Relaxed point defects in Te2Sb2O12Na2FH (Imm2)

Each is one defect in a periodic cell, named by the atoms that it adds and removes. Nearby atoms may have rearranged, and its site needn't be the most stable one. Unless it was free, the lattice is the bulk crystal's, which may come from another functional.

Sb in place of one Na atom (F4H4Na7O48Sb9Te8, charge +2), loosely relaxed in r2SCAN:
80
Lattice="-7.1696 7.2586 0 -7.1696 -7.2586 0 -7.1696 0 10.117" pbc="T T T"
Te -7.187 -1.821 0.004
O -14.34 -0.014 0.745
O -7.182 -0.02 0.767
O -8.564 -5.084 1.239
O -12.967 -2.221 1.22
O -8.569 -2.203 1.249
O -5.791 -2.191 1.239
O -12.958 2.186 1.226
O -8.579 2.181 1.213
O -5.782 2.182 1.204
O -8.562 5.048 1.23
O -10.775 -3.665 1.709
H -14.355 0 1.724
O -10.754 3.594 1.715
H -7.178 0.005 2.348
Sb -9.01 -3.637 2.509
Sb -5.356 -3.622 2.493
Sb -8.965 3.605 2.521
Sb -5.39 3.6 2.521
O -7.177 -3.732 3.323
F -7.176 0.02 3.326
O -7.179 3.584 3.331
O -12.158 -2.232 3.825
O -9.362 -2.241 3.847
O -4.998 -2.243 3.843
O -9.419 2.168 3.796
O -4.941 2.168 3.797
O -9.37 5.018 3.837
O -9.283 -5.055 3.903
F -14.31 0.369 3.901
O -12.258 2.21 3.908
O -10.784 -0.018 4.366
O -3.569 -0.022 4.363
Na -14.355 -1.729 4.926
Na -7.191 -1.607 4.894
Na -7.165 1.687 4.912
Sb -14.27 1.937 5.049
Te -10.779 -5.488 5.06
Te -10.774 -1.831 5.054
Te -10.738 1.77 5.06
Te -10.761 5.435 5.055
O -10.766 -3.662 5.804
O -10.784 3.591 5.801
O -12.215 1.394 6.248
O -12.174 -5.837 6.289
O -16.526 -1.478 6.294
O -12.186 -1.47 6.283
O -9.374 -1.461 6.288
O -16.518 1.409 6.281
O -9.369 1.431 6.309
O -12.171 5.794 6.281
O -7.187 -0.018 6.77
O -14.355 0.053 6.752
H -10.777 -3.655 7.403
H -10.759 3.608 7.405
Sb -12.559 -0.052 7.598
Sb -16.159 -0.041 7.593
Sb -8.961 -0.026 7.585
Sb -5.405 -0.025 7.576
F -10.768 -3.652 8.38
O -17.954 -0.021 8.368
O -10.761 -0.009 8.359
F -10.769 3.607 8.38
O -12.973 -5.873 8.91
O -15.743 -1.441 8.898
O -12.966 -1.449 8.898
O -8.575 -1.429 8.92
O -15.751 1.371 8.899
O -12.965 1.376 8.885
O -8.572 1.382 8.921
O -12.972 5.827 8.906
O -14.357 -3.604 9.387
O -14.36 3.562 9.352
Na -10.757 -1.967 9.944
Na -17.922 1.91 9.945
Na -10.79 1.919 9.949
Na -17.945 -1.964 9.951
Te -14.352 -5.361 10.078
Te -14.354 1.782 10.106
Te -14.352 5.31 10.071

Sb in place of one Te atom (F4H4Na8O48Sb9Te7, charge -1), loosely relaxed in r2SCAN:
80
Lattice="-7.1696 7.2586 0 -7.1696 -7.2586 0 -7.1696 0 10.117" pbc="T T T"
Sb -7.169 -5.428 0
Te -7.168 -1.834 0.004
Te -7.169 1.835 0.005
Te -7.17 5.438 0.01
O -14.339 -0.05 0.774
O -7.168 0.01 0.756
O -12.93 -2.206 1.232
O -8.576 2.177 1.24
O -5.761 2.178 1.238
O -8.577 5.053 1.234
O -8.616 -5.06 1.259
O -8.574 -2.154 1.255
O -5.762 -2.154 1.254
O -12.891 2.199 1.258
O -10.762 -3.605 1.728
O -10.745 3.653 1.73
H -14.338 -0.028 2.28
H -7.166 0.004 2.298
Sb -8.962 -3.633 2.515
Sb -5.377 -3.633 2.514
Sb -8.963 3.626 2.523
Sb -5.374 3.626 2.523
O -7.169 -3.61 3.334
F -14.337 -0.014 3.277
F -7.165 0.004 3.285
O -7.169 3.619 3.325
O -9.373 -2.219 3.847
O -4.964 -2.22 3.848
O -9.369 2.205 3.834
O -4.97 2.206 3.833
O -9.363 -5.031 3.864
O -12.158 -2.223 3.853
O -12.145 2.228 3.863
O -9.352 5.036 3.854
O -10.774 -0.004 4.361
O -3.564 -0.003 4.359
Na -14.339 -1.666 4.879
Na -7.168 -1.672 4.877
Na -14.338 1.668 4.859
Na -7.169 1.664 4.886
Te -10.753 -5.464 5.061
Te -10.761 -1.802 5.062
Te -10.755 1.795 5.061
Te -10.747 5.461 5.065
O -10.772 -3.631 5.822
O -10.736 3.628 5.822
O -12.163 -5.835 6.268
O -16.503 -1.439 6.287
O -12.172 -1.437 6.287
O -9.361 -1.44 6.293
O -16.521 1.447 6.299
O -12.157 1.446 6.299
O -9.347 1.423 6.268
O -12.149 5.818 6.294
O -14.34 0.01 6.773
O -7.17 -0.026 6.757
H -10.763 -3.628 7.373
H -10.745 3.63 7.373
Sb -16.126 0.003 7.587
Sb -12.555 0.004 7.588
Sb -8.95 0.002 7.595
Sb -5.39 0.002 7.595
F -10.754 -3.624 8.357
O -17.917 -0.023 8.365
O -10.763 -0.021 8.364
F -10.755 3.633 8.357
O -12.909 -5.856 8.871
O -15.733 -1.388 8.913
O -12.944 -1.389 8.912
O -8.562 -1.441 8.893
O -15.729 1.429 8.898
O -12.949 1.43 8.897
O -8.596 1.405 8.867
O -12.949 5.816 8.891
O -14.339 -3.574 9.422
O -14.339 3.628 9.435
Na -17.921 -1.955 9.947
Na -10.755 -1.955 9.949
Na -17.97 1.947 9.947
Na -10.711 1.948 9.948
